Relaxed structures: I41/a CaWO4(001) on I-4 Cu2ZnSnS4(100)

2 cells of CaWO4(001) on 1 of Cu2ZnSnS4(100), with [100] along [010]; the film is strained by +3.3% and +3.1% in the plane and −2.1% along its normal. The learned potential PET-MAD placed the film on the substrate, for up to three pairs of terminations. DFT then relaxed up to 6 Å on each side of the interface, with the rest of the substrate held and the rest of the film rigid, and the same atoms of each slab alone.

The interface (14 Ca, 18 Cu, 56 O, 36 S, 9 Sn, 14 W and 9 Zn atoms), relaxed in r2SCAN+rVV10:
156
Lattice="5.3958 0 0 0 10.7689 0 0 0 57.6" pbc="T T F"
S 1.429 9.623 6.829
S 3.938 6.584 6.894
Sn 2.661 8.156 8.143
Cu 0.255 10.191 8.536
Zn 5.148 5.97 8.594
Cu 2.686 2.675 9.361
S 1.24 1.166 9.687
S 4.138 4.163 9.739
S 1.423 6.748 9.837
S 4.058 9.38 9.818
Cu 2.729 5.372 11.114
Cu 0.019 8.05 11.098
Zn 2.709 10.719 11.112
Sn 0.029 2.676 11.203
S 4.102 6.687 12.414
S 1.463 4.11 12.548
S 1.262 9.462 12.452
S 3.975 1.28 12.577
Cu 0 0 13.84
Cu 2.698 2.692 13.84
Zn 0 5.385 13.84
Sn 2.698 8.077 13.84
S 1.393 1.3 15.111
S 3.968 4.085 15.145
S 4.125 9.469 15.233
S 1.305 6.684 15.268
Zn 2.698 0 16.538
Sn 0 2.692 16.538
Cu 2.698 5.385 16.538
Cu 0 8.077 16.538
S 4.091 6.684 17.809
S 1.27 9.469 17.843
S 1.428 4.085 17.931
S 4.003 1.3 17.966
Cu 0 0 19.236
Cu 2.698 2.692 19.236
Zn 0 5.385 19.236
Sn 2.698 8.077 19.236
S 1.393 1.3 20.506
S 3.968 4.085 20.541
S 4.125 9.469 20.629
S 1.305 6.684 20.663
Zn 2.698 0 21.934
Sn 0 2.692 21.934
Cu 2.698 5.385 21.934
Cu 0 8.077 21.934
S 4.091 6.684 23.204
S 1.27 9.469 23.239
S 1.428 4.085 23.327
S 4.003 1.3 23.361
Cu 0 0 24.632
Cu 2.698 2.692 24.632
Zn 0 5.385 24.632
Sn 2.698 8.077 24.632
S 1.403 1.257 25.915
S 3.94 4.107 25.911
S 4.163 9.467 26.024
S 1.288 6.691 26.058
Sn 5.328 2.651 27.26
Cu 2.678 5.38 27.335
Cu 0.014 8.077 27.406
Zn 2.748 10.749 27.37
S 1.432 3.945 28.632
S 3.966 6.778 28.592
S 1.483 9.335 28.66
S 3.917 1.417 28.854
Cu 5.269 10.579 29.431
Zn 0.257 5.697 29.478
Cu 2.438 2.543 30.151
Sn 2.755 8.124 30.468
S 1.628 6.099 31.193
S 4.524 9.503 31.205
O 1.657 2.833 31.922
O 4.497 1.61 32.323
O 1.757 8.808 32.307
O 4.444 6.84 32.477
W 0.41 7.8 33.129
W 0.448 2.349 33.152
Ca 3.187 5.185 33.395
Ca 3.151 10.498 33.372
O 5.162 3.821 33.98
O 1.26 1.057 34.135
O 1.27 6.633 34.204
O 5.06 9.014 34.227
O 2.384 3.656 34.982
O 3.996 1.164 35.07
O 2.402 9.125 35.115
O 3.92 6.472 35.164
W 3.162 2.42 36.025
Ca 0.459 5.156 35.975
Ca 0.471 10.461 35.994
W 3.152 7.813 36.068
O 1.868 1.644 36.988
O 4.448 3.236 36.966
O 1.848 7.046 37.029
O 4.44 8.588 37.042
O 4.443 0.495 37.801
O 1.873 4.365 37.803
O 4.443 5.879 37.801
O 1.873 9.749 37.803
Ca 0.462 2.432 38.791
W 3.159 5.122 38.796
Ca 0.462 7.816 38.791
W 3.159 10.507 38.796
O 2.351 1.005 39.777
O 3.978 3.866 39.784
O 2.351 6.39 39.777
O 3.978 9.25 39.784
O 1.28 3.867 40.545
O 1.28 9.252 40.545
O 5.047 1.004 40.551
O 5.047 6.389 40.551
Ca 3.16 2.432 41.538
W 0.46 5.122 41.532
Ca 3.16 7.817 41.538
W 0.46 10.507 41.532
O 1.742 0.497 42.529
O 4.571 4.363 42.526
O 1.742 5.882 42.529
O 4.571 9.748 42.526
O 4.571 1.673 43.315
O 1.745 3.187 43.312
O 4.571 7.057 43.315
O 1.745 8.572 43.312
W 0.462 2.43 44.308
Ca 3.16 5.124 44.302
W 0.462 7.814 44.308
Ca 3.16 10.508 44.302
O 1.28 1.173 45.296
O 5.049 3.697 45.288
O 1.28 6.558 45.296
O 5.049 9.082 45.288
O 3.97 1.166 46.093
O 2.358 3.698 46.092
O 3.97 6.55 46.093
O 2.358 9.083 46.092
W 3.159 2.43 47.066
Ca 0.461 5.125 47.102
W 3.159 7.815 47.066
Ca 0.461 10.509 47.102
O 1.893 1.576 48.014
O 4.427 3.284 48.011
O 1.893 6.96 48.014
O 4.427 8.669 48.011
O 4.481 0.655 48.897
O 1.839 4.205 48.887
O 4.481 6.039 48.897
O 1.839 9.589 48.887
Ca 0.463 2.431 49.715
Ca 0.463 7.816 49.715
W 3.156 5.124 49.771
W 3.156 10.509 49.771
O 2.264 0.9 50.751
O 4.04 3.96 50.751
O 2.264 6.285 50.751
O 4.04 9.345 50.751

The strained slab of I41/a CaWO4(001) alone (14 Ca, 56 O and 14 W atoms), relaxed in r2SCAN+rVV10:
84
Lattice="5.3958 0 0 0 10.7689 0 0 0 32" pbc="T T F"
O 4.72 1.535 6.796
O 1.611 3.305 6.797
O 4.719 6.916 6.796
O 1.609 8.686 6.796
W 0.469 2.417 7.795
Ca 3.167 5.108 7.838
W 0.468 7.8 7.795
Ca 3.167 10.492 7.838
O 1.403 1.109 8.678
O 4.931 3.722 8.684
O 1.402 6.493 8.679
O 4.931 9.106 8.684
O 4.036 1.142 9.522
O 2.299 3.689 9.522
O 4.036 6.527 9.522
O 2.299 9.074 9.522
W 3.167 2.415 10.458
Ca 0.471 5.108 10.46
W 3.167 7.8 10.458
Ca 0.471 10.492 10.459
O 1.913 1.628 11.455
O 4.419 3.2 11.461
O 1.913 7.013 11.455
O 4.419 8.585 11.461
O 4.453 0.478 12.261
O 1.882 4.348 12.263
O 4.453 5.862 12.261
O 1.882 9.733 12.263
Ca 0.471 2.415 13.251
W 3.169 5.105 13.256
Ca 0.471 7.799 13.251
W 3.169 10.49 13.256
O 2.361 0.988 14.237
O 3.987 3.849 14.244
O 2.361 6.373 14.237
O 3.987 9.233 14.244
O 5.057 0.987 15.011
O 1.29 3.851 15.006
O 5.057 6.372 15.011
O 1.29 9.235 15.006
Ca 3.17 2.416 15.998
W 0.469 5.106 15.993
Ca 3.17 7.8 15.998
W 0.469 10.49 15.993
O 1.752 0.48 16.989
O 4.58 4.346 16.986
O 1.752 5.865 16.989
O 4.58 9.731 16.986
O 4.58 1.656 17.775
O 1.755 3.17 17.773
O 4.58 7.04 17.775
O 1.755 8.555 17.773
W 0.471 2.413 18.768
Ca 3.169 5.107 18.762
W 0.471 7.797 18.768
Ca 3.169 10.492 18.762
O 5.058 3.681 19.748
O 5.058 9.065 19.748
O 1.289 1.157 19.756
O 1.289 6.541 19.756
O 3.979 1.149 20.553
O 2.367 3.682 20.552
O 3.979 6.533 20.553
O 2.367 9.066 20.552
W 3.169 2.413 21.526
W 3.169 7.798 21.526
Ca 0.471 5.108 21.562
Ca 0.471 10.493 21.562
O 1.903 1.559 22.474
O 4.436 3.267 22.471
O 1.903 6.943 22.474
O 4.436 8.652 22.471
O 1.849 4.188 23.347
O 1.849 9.573 23.347
O 4.491 0.638 23.357
O 4.491 6.022 23.357
Ca 0.472 2.414 24.176
W 3.165 5.108 24.232
Ca 0.472 7.799 24.176
W 3.165 10.492 24.232
O 2.274 0.883 25.211
O 4.05 3.944 25.211
O 2.274 6.268 25.211
O 4.05 9.328 25.211

The interface (14 Ca, 18 Cu, 56 O, 36 S, 9 Sn, 14 W and 9 Zn atoms), relaxed in r2SCAN+rVV10:
156
Lattice="5.3958 0 0 0 10.7689 0 0 0 57.6" pbc="T T F"
S 1.843 4.797 6.796
S 3.369 6.274 6.9
Sn 2.123 8.341 8.011
Zn 5.387 5.524 8.186
Cu 2.264 3.329 8.386
Cu 0.347 10.395 8.776
S 1.499 1.409 9.319
S 4.068 4.079 9.472
S 4.008 9.297 9.484
S 1.252 6.74 9.695
Cu 2.706 5.37 10.79
Zn 2.773 10.751 10.783
Sn 0.036 2.68 10.874
Cu 5.345 8.118 10.937
S 4.066 6.667 12.141
S 1.294 9.521 12.152
S 4.011 1.289 12.267
S 1.458 4.083 12.25
Cu 0 0 13.547
Cu 2.698 2.692 13.547
Zn 0 5.385 13.547
Sn 2.698 8.077 13.547
S 1.393 1.3 14.817
S 3.968 4.085 14.852
S 4.125 9.469 14.94
S 1.305 6.684 14.974
Zn 2.698 0 16.245
Sn 0 2.692 16.245
Cu 2.698 5.385 16.245
Cu 0 8.077 16.245
S 4.091 6.684 17.515
S 1.27 9.469 17.55
S 1.428 4.085 17.637
S 4.003 1.3 17.672
Cu 0 0 18.943
Cu 2.698 2.692 18.943
Zn 0 5.385 18.943
Sn 2.698 8.077 18.943
S 1.393 1.3 20.213
S 3.968 4.085 20.248
S 4.125 9.469 20.335
S 1.305 6.684 20.37
Zn 2.698 0 21.641
Sn 0 2.692 21.641
Cu 2.698 5.385 21.641
Cu 0 8.077 21.641
S 4.091 6.684 22.911
S 1.27 9.469 22.946
S 1.428 4.085 23.033
S 4.003 1.3 23.068
Cu 0 0 24.338
Cu 2.698 2.692 24.338
Zn 0 5.385 24.338
Sn 2.698 8.077 24.338
S 1.389 1.28 25.612
S 3.929 4.101 25.645
S 4.104 9.508 25.734
S 1.318 6.686 25.756
Sn 5.332 2.651 26.984
Cu 0.048 8.153 26.993
Cu 2.714 5.445 27.093
Zn 2.581 10.692 27.086
S 1.34 4.059 28.344
S 4.176 6.771 28.251
S 1.419 9.262 28.448
S 3.892 1.34 28.531
Cu 5.155 10.449 29.115
Cu 3.022 3.143 29.466
Zn 0.096 5.524 29.647
Sn 3.396 8.432 29.988
S 3.594 4.681 30.89
S 2.068 6.199 30.884
O 4.644 7.454 32.056
O 4.193 1.578 32.398
O 1.034 3.362 32.385
O 1.519 9.055 32.371
W 0.289 8.144 33.28
W 5.317 2.486 33.414
Ca 2.795 10.696 33.407
Ca 2.579 5.113 33.468
O 0.93 6.709 34.219
O 4.629 9.329 34.162
O 0.922 1.228 34.283
O 4.411 3.786 34.338
O 3.583 1.275 35.138
O 1.768 3.792 35.15
O 3.541 6.632 35.05
O 1.889 9.185 35.074
Ca 5.371 5.26 36.024
W 2.698 7.881 36.022
Ca 0.024 10.611 36.049
W 2.69 2.539 36.066
O 1.429 7.113 37.022
O 3.97 8.673 36.995
O 1.449 1.725 37.057
O 3.925 3.329 37.08
O 3.977 0.588 37.835
O 1.407 4.459 37.837
O 3.977 5.973 37.835
O 1.407 9.843 37.837
Ca 5.392 2.525 38.825
W 2.694 5.216 38.831
Ca 5.392 7.91 38.825
W 2.694 10.6 38.831
O 1.885 1.099 39.811
O 3.512 3.959 39.819
O 1.885 6.483 39.811
O 3.512 9.344 39.819
O 4.581 1.098 40.585
O 0.815 3.961 40.58
O 4.581 6.482 40.585
O 0.815 9.345 40.58
Ca 2.694 2.526 41.572
W 5.39 5.216 41.567
Ca 2.694 7.91 41.572
W 5.39 10.601 41.567
O 1.277 0.591 42.563
O 4.105 4.457 42.56
O 1.277 5.975 42.563
O 4.105 9.841 42.56
O 4.105 1.766 43.349
O 1.279 3.281 43.347
O 4.105 7.151 43.349
O 1.279 8.665 43.347
W 5.392 2.523 44.342
Ca 2.694 5.218 44.337
W 5.392 7.908 44.342
Ca 2.694 10.602 44.337
O 0.814 1.267 45.33
O 4.583 3.791 45.323
O 0.814 6.652 45.33
O 4.583 9.175 45.323
O 3.504 1.259 46.128
O 1.892 3.792 46.126
O 3.504 6.644 46.128
O 1.892 9.177 46.126
W 2.694 2.524 47.1
Ca 5.391 5.218 47.136
W 2.694 7.908 47.1
Ca 5.391 10.603 47.136
O 1.428 1.669 48.048
O 3.961 3.378 48.046
O 1.428 7.054 48.048
O 3.961 8.762 48.046
O 4.016 0.748 48.931
O 1.374 4.298 48.922
O 4.016 6.133 48.931
O 1.374 9.683 48.922
Ca 5.393 2.525 49.75
Ca 5.393 7.91 49.75
W 2.69 5.218 49.806
W 2.69 10.602 49.806
O 1.798 0.994 50.786
O 3.575 4.054 50.785
O 1.798 6.378 50.786
O 3.575 9.438 50.785
